Relaxed crystal structures

AgGa2AsSe2 (I-4m2), relaxed in r2SCANh:
{"group": "I-4m2", "cell": {"a": 3.973, "c": 18.324}, "sites": [["Ag", "2a", 0, 0, 0], ["Ga", "4e", 0, 0, 0.327], ["As", "2c", 0, 0.5, 0.25], ["Se", "4f", 0, 0.5, 0.5956]]}
